Relaxed point defects in ZrMgN2 (I41/amd)

Each is one defect in a periodic cell, named by the atoms that it adds and removes. Nearby atoms may have rearranged, and its site needn't be the most stable one. Unless it was free, the lattice is the bulk crystal's, which may come from another functional.

One interstitial H atom (HMg4N8Zr4), relaxed in r2SCAN with the lattice free:
17
Lattice="2.2018 -2.2367 -4.5885 -0.0803 0.0032 -9.2175 4.3307 4.4904 -18.3978" pbc="T T T"
H 5.842 2.241 -29.174
N 4.278 4.44 -25.388
N 4.274 2.209 -23.064
Mg 4.175 2.189 -20.834
N 4.293 4.421 -20.646
Zr 4.311 4.418 -18.464
Zr 4.284 -0.023 -18.447
N 4.356 2.198 -18.357
Zr 4.314 2.123 -16.082
N 2.084 2.216 -16.092
N 2.106 -0.041 -13.751
N 2.105 2.198 -11.561
Zr 2.154 0.034 -11.509
N 2.138 -0.053 -9.248
Mg 2.141 2.189 -9.173
Mg 2.155 -0.04 -6.864
Mg 0.011 -0.044 -4.367
